Relaxed surfaces of Er2HfS5 (C2/m)

Miller indices refer to the conventional cell with roughly a = 13.1 Å, b = 3.8 Å, c = 9.6 Å, beta = 124.8°. A slab's termination, or an adsorbate's site, needn't be the most stable one. Unless it was free, the lattice is the bulk crystal's, which may come from another functional.

A (100) slab (6 Er, 3 Hf and 15 S atoms), relaxed in r2SCAN+rVV10:
24
Lattice="3.7721 0 0 0 9.7099 0 0 0 29.9291" pbc="T T F"
S 0 0.378 7.746
S 1.886 3.449 8.563
Er 1.886 8.745 8.945
S 0 6.885 9.522
Hf 0 2.073 9.59
Er 1.886 5.23 10.515
S 1.886 0.775 10.799
S 0 3.69 11.596
S 1.886 6.407 12.973
S 0 9.383 13.926
Er 0 4.836 14.054
S 1.886 3.144 14.965
Hf 1.886 7.999 14.965
Er 0 1.453 15.875
S 0 6.615 16.004
S 1.886 9.591 16.956
S 0 2.598 18.333
S 1.886 5.514 19.13
Er 1.886 1.058 19.414
Hf 0 4.215 20.34
S 0 9.114 20.407
Er 1.886 7.254 20.985
S 1.886 2.84 21.366
S 0 5.911 22.183
